Relaxed structures from a DFT study of Mo((CH3)3CN)2(N(CH3)2)2 adsorbed on Mo(110) precovered with 14.3 Zn per nm²

They can include metastable forms and reference structures, such as a clean host or a free molecule. Learned potentials proposed many of the starting structures, and made any amorphous part.

A slab (Mo100Zn25), relaxed in rev-vdW-DF2 with the first 50 atoms held:
125
Lattice="13.6343 0 0 -4.5448 12.8545 0 0 0 22.5" pbc="T T F"
Mo 0 0 6
Mo 2.727 0 6
Mo 5.454 0 6
Mo 8.181 0 6
Mo 10.907 0 6
Mo -0.909 2.571 6
Mo 1.818 2.571 6
Mo 4.545 2.571 6
Mo 7.272 2.571 6
Mo 9.998 2.571 6
Mo -1.818 5.142 6
Mo 0.909 5.142 6
Mo 3.636 5.142 6
Mo 6.363 5.142 6
Mo 9.089 5.142 6
Mo -2.727 7.713 6
Mo 0 7.713 6
Mo 2.727 7.713 6
Mo 5.454 7.713 6
Mo 8.181 7.713 6
Mo -3.636 10.284 6
Mo -0.909 10.284 6
Mo 1.818 10.284 6
Mo 4.545 10.284 6
Mo 7.272 10.284 6
Mo 0.909 1.286 8.226
Mo 3.636 1.286 8.226
Mo 6.363 1.286 8.226
Mo 9.089 1.286 8.226
Mo 11.816 1.286 8.226
Mo 0 3.856 8.226
Mo 2.727 3.856 8.226
Mo 5.454 3.856 8.226
Mo 8.181 3.856 8.226
Mo 10.907 3.856 8.226
Mo -0.909 6.427 8.226
Mo 1.818 6.427 8.226
Mo 4.545 6.427 8.226
Mo 7.272 6.427 8.226
Mo 9.999 6.427 8.226
Mo -1.818 8.998 8.226
Mo 0.909 8.998 8.226
Mo 3.636 8.998 8.226
Mo 6.363 8.998 8.226
Mo 9.089 8.998 8.226
Mo -2.727 11.569 8.226
Mo 0 11.569 8.226
Mo 2.727 11.569 8.226
Mo 5.454 11.569 8.226
Mo 8.181 11.569 8.226
Mo 0.001 0 10.454
Mo 2.727 0 10.454
Mo 5.454 0 10.454
Mo 8.181 0 10.454
Mo 10.908 0 10.454
Mo -0.908 2.571 10.454
Mo 1.819 2.571 10.454
Mo 4.545 2.571 10.454
Mo 7.272 2.571 10.454
Mo 9.999 2.571 10.454
Mo -1.817 5.141 10.454
Mo 0.909 5.141 10.454
Mo 3.636 5.141 10.454
Mo 6.363 5.141 10.454
Mo 9.09 5.141 10.454
Mo -2.726 7.712 10.454
Mo 0 7.712 10.454
Mo 2.727 7.712 10.454
Mo 5.454 7.712 10.454
Mo 8.181 7.712 10.454
Mo -3.635 10.283 10.454
Mo -0.908 10.283 10.454
Mo 1.818 10.283 10.454
Mo 4.545 10.283 10.454
Mo 7.272 10.283 10.454
Mo 0.91 1.285 12.635
Mo 3.637 1.285 12.636
Mo 6.364 1.285 12.636
Mo 9.091 1.285 12.636
Mo 11.818 1.285 12.635
Mo 0.001 3.856 12.635
Mo 2.728 3.856 12.636
Mo 5.455 3.856 12.636
Mo 8.182 3.856 12.635
Mo 10.908 3.856 12.635
Mo -0.908 6.427 12.636
Mo 1.819 6.427 12.635
Mo 4.546 6.427 12.635
Mo 7.273 6.427 12.636
Mo 9.999 6.427 12.635
Mo -1.817 8.998 12.635
Mo 0.91 8.998 12.636
Mo 3.637 8.998 12.635
Mo 6.364 8.998 12.635
Mo 9.091 8.998 12.636
Mo -2.726 11.569 12.635
Mo 0.001 11.568 12.636
Mo 2.728 11.569 12.636
Mo 5.455 11.569 12.635
Mo 8.182 11.569 12.635
Zn 2.713 0.009 14.823
Zn 5.44 0.01 14.823
Zn 8.167 0.01 14.823
Zn 10.894 0.01 14.823
Zn 13.621 0.01 14.823
Zn 1.805 2.58 14.823
Zn 4.531 2.581 14.823
Zn 7.258 2.581 14.823
Zn 9.985 2.581 14.823
Zn 12.712 2.581 14.823
Zn 0.895 5.152 14.823
Zn 3.622 5.152 14.823
Zn 6.349 5.152 14.823
Zn 9.076 5.152 14.823
Zn 11.802 5.152 14.823
Zn -0.013 7.722 14.823
Zn 2.713 7.723 14.823
Zn 5.44 7.722 14.823
Zn 8.167 7.722 14.823
Zn 10.894 7.723 14.823
Zn -0.923 10.293 14.823
Zn 1.804 10.294 14.823
Zn 4.53 10.294 14.823
Zn 7.258 10.293 14.823
Zn 9.985 10.294 14.823

A slab (C12H30Mo101N4Zn25), relaxed in rev-vdW-DF2 with the first 50 atoms held:
172
Lattice="13.6343 0 0 -4.5448 12.8545 0 0 0 30" pbc="T T F"
Mo 0 0 6
Mo 2.727 0 6
Mo 5.454 0 6
Mo 8.181 0 6
Mo 10.907 0 6
Mo -0.909 2.571 6
Mo 1.818 2.571 6
Mo 4.545 2.571 6
Mo 7.272 2.571 6
Mo 9.998 2.571 6
Mo -1.818 5.142 6
Mo 0.909 5.142 6
Mo 3.636 5.142 6
Mo 6.363 5.142 6
Mo 9.089 5.142 6
Mo -2.727 7.713 6
Mo 0 7.713 6
Mo 2.727 7.713 6
Mo 5.454 7.713 6
Mo 8.181 7.713 6
Mo -3.636 10.284 6
Mo -0.909 10.284 6
Mo 1.818 10.284 6
Mo 4.545 10.284 6
Mo 7.272 10.284 6
Mo 0.909 1.286 8.226
Mo 3.636 1.286 8.226
Mo 6.363 1.286 8.226
Mo 9.089 1.286 8.226
Mo 11.816 1.286 8.226
Mo 0 3.856 8.226
Mo 2.727 3.856 8.226
Mo 5.454 3.856 8.226
Mo 8.181 3.856 8.226
Mo 10.907 3.856 8.226
Mo -0.909 6.427 8.226
Mo 1.818 6.427 8.226
Mo 4.545 6.427 8.226
Mo 7.272 6.427 8.226
Mo 9.999 6.427 8.226
Mo -1.818 8.998 8.226
Mo 0.909 8.998 8.226
Mo 3.636 8.998 8.226
Mo 6.363 8.998 8.226
Mo 9.089 8.998 8.226
Mo -2.727 11.569 8.226
Mo 0 11.569 8.226
Mo 2.727 11.569 8.226
Mo 5.454 11.569 8.226
Mo 8.181 11.569 8.226
Mo 0 0 10.443
Mo 2.731 0 10.444
Mo 5.456 0 10.446
Mo 8.179 0 10.448
Mo 10.903 -0.001 10.446
Mo -0.91 2.575 10.446
Mo 1.819 2.573 10.449
Mo 9.994 2.574 10.447
Mo -1.819 5.144 10.448
Mo -2.726 7.711 10.446
Mo -3.634 10.28 10.444
Mo -0.903 10.279 10.448
Mo 7.27 10.282 10.449
Mo 4.54 2.58 10.459
Mo 7.265 2.575 10.452
Mo 0.919 5.141 10.462
Mo 3.636 5.146 10.476
Mo 6.353 5.148 10.464
Mo 9.084 5.147 10.451
Mo 0.007 7.707 10.453
Mo 2.736 7.707 10.469
Mo 5.45 7.711 10.476
Mo 8.171 7.714 10.459
Mo 1.825 10.278 10.453
Mo 4.549 10.275 10.462
Mo 0.897 1.268 12.606
Mo 3.623 1.266 12.606
Mo 6.362 1.282 12.63
Mo 9.086 1.295 12.627
Mo 11.809 1.29 12.619
Mo -0.012 3.84 12.613
Mo 8.182 3.856 12.624
Mo 10.897 3.857 12.627
Mo -0.919 6.419 12.62
Mo 10.001 6.429 12.629
Mo -1.809 8.997 12.624
Mo 0.91 8.998 12.636
Mo 9.103 9.017 12.606
Mo -2.719 11.564 12.618
Mo 0.004 11.561 12.623
Mo 2.731 11.582 12.62
Mo 5.465 11.586 12.614
Mo 8.193 11.586 12.605
Mo 2.736 3.871 12.704
Mo 5.446 3.855 12.653
Mo 1.824 6.424 12.667
Mo 4.545 6.427 12.714
Mo 7.27 6.435 12.653
Mo 3.641 8.993 12.667
Mo 6.352 8.985 12.704
Zn 4.56 2.468 14.742
Zn 8.281 7.733 14.742
Zn 0 0 14.826
Zn 8.171 0.035 14.828
Zn 10.901 0.027 14.82
Zn 1.77 2.495 14.78
Zn 7.287 2.568 14.821
Zn 9.998 2.571 14.826
Zn 12.698 2.568 14.82
Zn 0.812 5.132 14.755
Zn 6.419 5.103 14.804
Zn 9.098 5.129 14.821
Zn 11.781 5.139 14.827
Zn -2.697 7.715 14.825
Zn -0.026 7.708 14.79
Zn -3.608 10.287 14.822
Zn -0.909 10.285 14.817
Zn 1.812 10.309 14.794
Zn 4.519 10.379 14.755
Zn 7.327 10.355 14.779
Zn -1.813 12.828 14.822
Zn 0.916 12.823 14.826
Zn 2.679 7.746 14.862
Zn 3.636 5.128 15.01
Zn 5.464 7.718 15.009
H 4.076 2.749 17.156
N 3.481 4.791 17.172
N 5.726 7.979 17.169
H 7.849 8.109 17.151
H 1.811 3.489 17.335
H 5.417 3.916 17.346
H 1.404 5.231 17.283
H 7.203 6.453 17.344
H 4.61 9.785 17.281
H 6.388 9.99 17.331
H 0.133 8.029 17.364
H 1.675 10.104 17.438
C 4.372 3.713 17.622
C 7.042 7.505 17.619
C 2.127 4.497 17.669
C 5.546 9.352 17.665
Mo 4.183 6.681 17.767
N 2.743 7.691 17.923
C 0.364 7.858 18.427
C 1.854 9.885 18.502
H 0.274 6.781 18.633
H 4.308 3.589 18.718
H 7.138 7.608 18.714
H 2.096 4.515 18.776
C 1.769 8.374 18.77
H 5.519 9.376 18.772
H 2.841 10.282 18.777
H -0.388 8.393 19.027
H 1.088 10.413 19.09
N 4.824 6.233 19.338
H 6.34 4.064 19.899
H 7.371 5.516 19.885
C 2.072 8.094 20.247
C 6.593 4.982 20.447
H 2.015 7.017 20.454
H 3.077 8.451 20.509
C 5.347 5.869 20.636
H 3.974 4.185 20.881
H 6.495 7.717 20.863
H 1.337 8.613 20.881
H 7.005 4.698 21.427
C 4.273 5.094 21.422
C 5.732 7.144 21.409
H 3.382 5.714 21.583
H 4.856 7.788 21.563
H 4.672 4.796 22.403
H 6.142 6.873 22.393

A slab (C12H30Mo101N4Zn25), relaxed in rev-vdW-DF2 with the first 50 atoms held:
172
Lattice="13.6343 0 0 -4.5448 12.8545 0 0 0 30" pbc="T T F"
Mo 0 0 6
Mo 2.727 0 6
Mo 5.454 0 6
Mo 8.181 0 6
Mo 10.907 0 6
Mo -0.909 2.571 6
Mo 1.818 2.571 6
Mo 4.545 2.571 6
Mo 7.272 2.571 6
Mo 9.998 2.571 6
Mo -1.818 5.142 6
Mo 0.909 5.142 6
Mo 3.636 5.142 6
Mo 6.363 5.142 6
Mo 9.089 5.142 6
Mo -2.727 7.713 6
Mo 0 7.713 6
Mo 2.727 7.713 6
Mo 5.454 7.713 6
Mo 8.181 7.713 6
Mo -3.636 10.284 6
Mo -0.909 10.284 6
Mo 1.818 10.284 6
Mo 4.545 10.284 6
Mo 7.272 10.284 6
Mo 0.909 1.286 8.226
Mo 3.636 1.286 8.226
Mo 6.363 1.286 8.226
Mo 9.089 1.286 8.226
Mo 11.816 1.286 8.226
Mo 0 3.856 8.226
Mo 2.727 3.856 8.226
Mo 5.454 3.856 8.226
Mo 8.181 3.856 8.226
Mo 10.907 3.856 8.226
Mo -0.909 6.427 8.226
Mo 1.818 6.427 8.226
Mo 4.545 6.427 8.226
Mo 7.272 6.427 8.226
Mo 9.999 6.427 8.226
Mo -1.818 8.998 8.226
Mo 0.909 8.998 8.226
Mo 3.636 8.998 8.226
Mo 6.363 8.998 8.226
Mo 9.089 8.998 8.226
Mo -2.727 11.569 8.226
Mo 0 11.569 8.226
Mo 2.727 11.569 8.226
Mo 5.454 11.569 8.226
Mo 8.181 11.569 8.226
Mo 0 0 10.445
Mo 2.725 0.004 10.45
Mo 10.906 0 10.447
Mo -0.904 2.571 10.45
Mo 10 2.574 10.445
Mo 9.087 5.139 10.445
Mo 5.453 7.712 10.446
Mo 8.182 7.712 10.446
Mo -3.635 10.282 10.447
Mo -0.907 10.286 10.445
Mo 1.816 10.281 10.445
Mo 4.544 10.284 10.446
Mo 7.271 10.284 10.45
Mo 5.447 0.009 10.457
Mo 8.174 0.003 10.451
Mo 1.821 2.576 10.473
Mo 4.538 2.574 10.471
Mo 7.265 2.574 10.457
Mo -1.808 5.138 10.458
Mo 0.914 5.137 10.471
Mo 3.632 5.136 10.474
Mo 6.357 5.142 10.451
Mo -2.721 7.708 10.45
Mo 0.005 7.707 10.456
Mo 2.729 7.708 10.451
Mo 0.902 1.275 12.626
Mo 9.091 1.286 12.623
Mo 11.804 1.274 12.61
Mo 10.906 3.846 12.608
Mo 8.183 3.865 12.617
Mo 4.542 6.423 12.644
Mo 7.282 6.445 12.608
Mo 10.001 6.426 12.62
Mo -1.818 8.999 12.622
Mo 0.917 9.004 12.616
Mo 3.649 9.014 12.607
Mo 6.365 9.002 12.621
Mo 9.093 8.993 12.633
Mo -2.734 11.554 12.612
Mo -0.008 11.565 12.607
Mo 2.725 11.571 12.621
Mo 5.448 11.572 12.635
Mo 8.172 11.558 12.618
Mo 3.645 1.306 12.696
Mo 6.358 1.288 12.659
Mo 5.445 3.85 12.688
Mo 0.016 3.871 12.697
Mo 2.726 3.856 12.691
Mo -0.905 6.423 12.66
Mo 1.815 6.417 12.687
Zn 10.898 0.006 14.822
Zn 1.737 2.464 14.843
Zn 12.668 2.541 14.785
Zn 7.361 2.561 14.767
Zn 10.007 2.577 14.828
Zn 9.085 5.144 14.822
Zn 11.746 5.134 14.779
Zn 6.39 5.213 14.762
Zn 5.475 7.742 14.829
Zn 8.18 7.711 14.827
Zn 10.893 7.715 14.819
Zn -0.041 7.797 14.765
Zn 2.786 7.762 14.759
Zn -3.632 10.276 14.817
Zn -0.911 10.296 14.826
Zn 1.819 10.28 14.822
Zn 4.541 10.282 14.827
Zn 7.268 10.283 14.817
Zn -1.824 12.795 14.778
Zn 0.927 12.786 14.778
Zn 3.643 12.843 14.82
Zn 9.063 12.833 14.782
Zn 3.675 5.193 14.91
Zn 4.507 2.619 14.977
Zn 0.968 5.126 14.974
N 4.575 2.807 17.085
N 1.129 5.261 17.079
H 2.478 6.912 17.143
H 6.683 3.122 17.186
H 5.697 4.619 17.156
H 0.743 7.358 17.171
H 3.91 0.808 17.334
H -0.544 3.983 17.338
H -3.323 12.6 17.289
H 5.672 1.038 17.512
H 12.82 1.408 17.474
C 5.737 3.586 17.537
Mo 2.689 3.807 17.536
H -0.899 5.725 17.511
C 1.489 6.615 17.525
C 4.68 1.482 17.727
C -0.156 4.932 17.726
N 1.674 2.369 17.772
C -3.103 12.841 18.34
C -0.512 1.535 18.524
H -2.032 12.68 18.517
H 5.771 3.629 18.639
H 1.518 6.667 18.627
C 1.016 1.425 18.677
H 4.571 1.554 18.826
H -0.048 4.857 18.825
H -0.883 2.503 18.886
H -3.665 12.137 18.973
H 12.642 0.74 19.114
N 3.2 4.528 19.053
H 3.989 7.066 19.444
H 5.417 6.004 19.482
C 4.521 6.311 20.04
C 1.409 1.742 20.127
H 2.495 1.641 20.263
C 3.611 5.1 20.317
H 1.116 2.767 20.391
H 5.271 3.699 20.617
H 1.821 6.337 20.589
H 0.903 1.043 20.811
H 4.841 6.773 20.987
C 4.372 4.045 21.143
C 2.371 5.546 21.116
H 1.69 4.701 21.286
H 3.732 3.177 21.351
H 4.684 4.485 22.102
H 2.686 5.941 22.093

A slab (C12H30Mo101N4Zn25), relaxed in rev-vdW-DF2 with the first 50 atoms held:
172
Lattice="13.6343 0 0 -4.5448 12.8545 0 0 0 30" pbc="T T F"
Mo 0 0 6
Mo 2.727 0 6
Mo 5.454 0 6
Mo 8.181 0 6
Mo 10.907 0 6
Mo -0.909 2.571 6
Mo 1.818 2.571 6
Mo 4.545 2.571 6
Mo 7.272 2.571 6
Mo 9.998 2.571 6
Mo -1.818 5.142 6
Mo 0.909 5.142 6
Mo 3.636 5.142 6
Mo 6.363 5.142 6
Mo 9.089 5.142 6
Mo -2.727 7.713 6
Mo 0 7.713 6
Mo 2.727 7.713 6
Mo 5.454 7.713 6
Mo 8.181 7.713 6
Mo -3.636 10.284 6
Mo -0.909 10.284 6
Mo 1.818 10.284 6
Mo 4.545 10.284 6
Mo 7.272 10.284 6
Mo 0.909 1.286 8.226
Mo 3.636 1.286 8.226
Mo 6.363 1.286 8.226
Mo 9.089 1.286 8.226
Mo 11.816 1.286 8.226
Mo 0 3.856 8.226
Mo 2.727 3.856 8.226
Mo 5.454 3.856 8.226
Mo 8.181 3.856 8.226
Mo 10.907 3.856 8.226
Mo -0.909 6.427 8.226
Mo 1.818 6.427 8.226
Mo 4.545 6.427 8.226
Mo 7.272 6.427 8.226
Mo 9.999 6.427 8.226
Mo -1.818 8.998 8.226
Mo 0.909 8.998 8.226
Mo 3.636 8.998 8.226
Mo 6.363 8.998 8.226
Mo 9.089 8.998 8.226
Mo -2.727 11.569 8.226
Mo 0 11.569 8.226
Mo 2.727 11.569 8.226
Mo 5.454 11.569 8.226
Mo 8.181 11.569 8.226
Mo 0 0.001 10.446
Mo 2.725 0.004 10.45
Mo 10.906 0.001 10.447
Mo -0.904 2.571 10.45
Mo 10 2.574 10.445
Mo 9.088 5.139 10.445
Mo 5.453 7.712 10.446
Mo 8.182 7.713 10.446
Mo -3.635 10.282 10.447
Mo -0.907 10.286 10.445
Mo 1.816 10.281 10.445
Mo 4.544 10.285 10.446
Mo 7.272 10.284 10.45
Mo 5.448 0.009 10.457
Mo 8.174 0.004 10.451
Mo 1.821 2.576 10.473
Mo 4.539 2.575 10.471
Mo 7.265 2.574 10.457
Mo -1.808 5.139 10.458
Mo 0.914 5.137 10.471
Mo 3.632 5.136 10.473
Mo 6.357 5.142 10.451
Mo -2.721 7.708 10.45
Mo 0.005 7.707 10.456
Mo 2.729 7.708 10.451
Mo 0.902 1.275 12.626
Mo 9.091 1.286 12.623
Mo 11.805 1.274 12.61
Mo 10.906 3.847 12.608
Mo 8.183 3.866 12.617
Mo 4.542 6.423 12.643
Mo 7.282 6.445 12.607
Mo 10.002 6.426 12.62
Mo -1.818 9 12.622
Mo 0.917 9.004 12.616
Mo 3.65 9.014 12.606
Mo 6.365 9.002 12.621
Mo 9.094 8.993 12.633
Mo -2.734 11.554 12.612
Mo -0.008 11.565 12.607
Mo 2.725 11.572 12.62
Mo 5.448 11.572 12.635
Mo 8.173 11.558 12.619
Mo 3.645 1.307 12.696
Mo 6.358 1.288 12.659
Mo 0.016 3.871 12.697
Mo 2.726 3.856 12.691
Mo 5.446 3.85 12.687
Mo -0.905 6.423 12.66
Mo 1.815 6.418 12.687
Zn 10.9 0.006 14.822
Zn 1.739 2.465 14.843
Zn 12.67 2.54 14.786
Zn 7.362 2.561 14.766
Zn 10.009 2.576 14.827
Zn 9.085 5.144 14.822
Zn 11.747 5.133 14.779
Zn 6.391 5.214 14.761
Zn 5.475 7.742 14.829
Zn 8.18 7.71 14.827
Zn 10.892 7.715 14.819
Zn -0.042 7.798 14.765
Zn 2.787 7.763 14.758
Zn -3.631 10.277 14.818
Zn -0.91 10.297 14.826
Zn 1.819 10.281 14.822
Zn 4.541 10.282 14.827
Zn 7.268 10.283 14.818
Zn -1.825 12.796 14.78
Zn 0.926 12.787 14.778
Zn 3.644 12.842 14.82
Zn 9.066 12.833 14.784
Zn 3.676 5.195 14.91
Zn 4.507 2.62 14.976
Zn 0.969 5.126 14.973
N 4.579 2.811 17.083
H 5.706 4.619 17.149
N 1.13 5.265 17.077
H 2.473 6.92 17.137
H 6.688 3.12 17.179
H 0.735 7.36 17.166
H 3.91 0.814 17.334
H -0.539 3.982 17.338
H -3.287 12.608 17.314
H 5.673 1.039 17.51
H 12.837 1.398 17.476
C 5.744 3.587 17.531
Mo 2.695 3.816 17.535
H -0.9 5.723 17.506
C 1.485 6.621 17.52
C 4.682 1.486 17.725
C -0.154 4.933 17.723
N 1.681 2.38 17.782
C 1.462 0 18.367
C -0.504 1.537 18.527
H 5.781 3.631 18.633
H 1.514 6.674 18.622
H -2.013 12.701 18.561
C 1.024 1.439 18.691
H 4.575 1.56 18.825
H -0.047 4.86 18.823
H -0.885 2.505 18.877
N 3.214 4.548 19.044
H -3.65 12.153 18.996
H 12.652 0.744 19.121
H 5.426 6.037 19.44
H 3.994 7.094 19.41
C 4.535 6.345 20.005
C 1.406 1.771 20.141
H 2.491 1.68 20.284
C 3.632 5.132 20.3
H 1.103 2.797 20.394
H 5.305 3.746 20.602
H 1.837 6.361 20.577
H 0.901 1.075 20.827
H 4.862 6.814 20.946
C 4.404 4.087 21.129
C 2.397 5.579 21.105
H 3.772 3.215 21.342
H 1.723 4.731 21.291
H 4.715 4.534 22.085
H 2.719 5.985 22.076

A slab (C12H30Mo101N4Zn25), relaxed in rev-vdW-DF2 with the first 50 atoms held:
172
Lattice="13.6343 0 0 -4.5448 12.8545 0 0 0 30" pbc="T T F"
Mo 0 0 6
Mo 2.727 0 6
Mo 5.454 0 6
Mo 8.181 0 6
Mo 10.907 0 6
Mo -0.909 2.571 6
Mo 1.818 2.571 6
Mo 4.545 2.571 6
Mo 7.272 2.571 6
Mo 9.998 2.571 6
Mo -1.818 5.142 6
Mo 0.909 5.142 6
Mo 3.636 5.142 6
Mo 6.363 5.142 6
Mo 9.089 5.142 6
Mo -2.727 7.713 6
Mo 0 7.713 6
Mo 2.727 7.713 6
Mo 5.454 7.713 6
Mo 8.181 7.713 6
Mo -3.636 10.284 6
Mo -0.909 10.284 6
Mo 1.818 10.284 6
Mo 4.545 10.284 6
Mo 7.272 10.284 6
Mo 0.909 1.286 8.226
Mo 3.636 1.286 8.226
Mo 6.363 1.286 8.226
Mo 9.089 1.286 8.226
Mo 11.816 1.286 8.226
Mo 0 3.856 8.226
Mo 2.727 3.856 8.226
Mo 5.454 3.856 8.226
Mo 8.181 3.856 8.226
Mo 10.907 3.856 8.226
Mo -0.909 6.427 8.226
Mo 1.818 6.427 8.226
Mo 4.545 6.427 8.226
Mo 7.272 6.427 8.226
Mo 9.999 6.427 8.226
Mo -1.818 8.998 8.226
Mo 0.909 8.998 8.226
Mo 3.636 8.998 8.226
Mo 6.363 8.998 8.226
Mo 9.089 8.998 8.226
Mo -2.727 11.569 8.226
Mo 0 11.569 8.226
Mo 2.727 11.569 8.226
Mo 5.454 11.569 8.226
Mo 8.181 11.569 8.226
Mo 2.725 -0.001 10.448
Mo 1.814 2.571 10.446
Mo 4.545 2.572 10.443
Mo 7.276 2.572 10.444
Mo 10 2.571 10.446
Mo 12.724 2.571 10.447
Mo 0.905 5.145 10.447
Mo 3.635 5.146 10.446
Mo 6.364 5.144 10.449
Mo 2.726 7.715 10.447
Mo 1.819 10.282 10.446
Mo 0.911 12.851 10.444
Mo 3.642 12.85 10.448
Mo 11.81 5.146 10.451
Mo 9.085 5.151 10.459
Mo -0.006 7.718 10.452
Mo 5.464 7.712 10.462
Mo 8.18 7.717 10.477
Mo 10.898 7.72 10.464
Mo -0.919 10.285 10.459
Mo 4.553 10.279 10.454
Mo 7.28 10.278 10.469
Mo 9.995 10.282 10.476
Mo -4.54 12.846 10.461
Mo 6.37 12.85 10.453
Mo 0.92 1.302 12.614
Mo 3.649 1.303 12.605
Mo 6.371 1.281 12.618
Mo 9.095 1.281 12.623
Mo 11.822 1.3 12.617
Mo 5.443 3.84 12.607
Mo 8.169 3.84 12.609
Mo -0.003 3.866 12.628
Mo 2.721 3.862 12.619
Mo 10.907 3.854 12.63
Mo -0.908 6.426 12.624
Mo 1.807 6.428 12.627
Mo 4.532 6.41 12.611
Mo 9.99 6.426 12.649
Mo 0.911 9 12.629
Mo 3.624 8.988 12.617
Mo 0.014 11.588 12.604
Mo 2.737 11.569 12.625
Mo 5.456 11.571 12.639
Mo 7.281 6.444 12.706
Mo -1.82 9.005 12.656
Mo 6.37 8.997 12.672
Mo 9.09 8.999 12.714
Mo -2.736 11.556 12.703
Mo 8.188 11.566 12.663
Zn 9.098 5.056 14.747
Zn -0.808 10.31 14.741
Zn 5.476 0.007 14.821
Zn 8.176 0.01 14.812
Zn 10.896 0.042 14.796
Zn -0.031 0.095 14.756
Zn 2.778 0.075 14.778
Zn 1.804 2.603 14.82
Zn 4.537 2.575 14.826
Zn 7.268 2.551 14.823
Zn 9.996 2.553 14.827
Zn 12.708 2.606 14.827
Zn -1.809 5.14 14.823
Zn 0.904 5.148 14.826
Zn 3.606 5.144 14.82
Zn 6.312 5.071 14.783
Zn -2.683 7.668 14.803
Zn 0.001 7.703 14.82
Zn 2.683 7.714 14.828
Zn 5.347 7.7 14.755
Zn 1.844 10.29 14.825
Zn 4.515 10.275 14.783
Zn 7.225 10.339 14.862
Zn 8.161 7.718 15.014
Zn -3.62 10.288 15.006
H -1.213 10.598 17.145
H 8.554 5.361 17.183
N 7.99 7.411 17.184
N -3.34 10.542 17.167
H 6.295 6.142 17.349
H 5.921 7.892 17.291
H -1.915 8.966 17.343
H 4.752 11.021 17.251
H 9.239 12.385 17.281
H -2.612 12.531 17.32
H 9.911 6.508 17.371
H 11.072 0.014 17.538
C 8.862 6.323 17.645
C -2.041 10.024 17.615
C 6.629 7.144 17.679
C -3.472 11.922 17.661
Mo 8.715 9.294 17.769
N 7.295 10.336 17.903
C 4.915 10.709 18.293
H 4.723 9.629 18.369
C 6.59 12.565 18.595
H 8.792 6.208 18.741
H -1.938 10.127 18.711
C 6.341 11.055 18.745
H 6.597 7.168 18.786
H -3.491 11.95 18.768
H 4.184 11.241 18.922
H 7.583 12.84 18.979
H 10.373 0.272 19.156
N 9.331 8.857 19.352
H -1.784 8.072 19.935
H 10.773 6.655 19.99
C 6.522 10.642 20.211
H 6.334 9.566 20.335
C -2.582 7.582 20.51
H 7.543 10.862 20.551
C 9.835 8.514 20.664
H 5.813 11.197 20.843
H 8.404 6.885 20.941
H -2.584 10.322 20.851
C -3.377 9.797 21.402
H -2.183 7.317 21.501
C 8.731 7.796 21.462
H 9.406 10.481 21.522
H 7.861 8.45 21.603
H -2.992 9.543 22.401
H 9.115 7.507 22.452
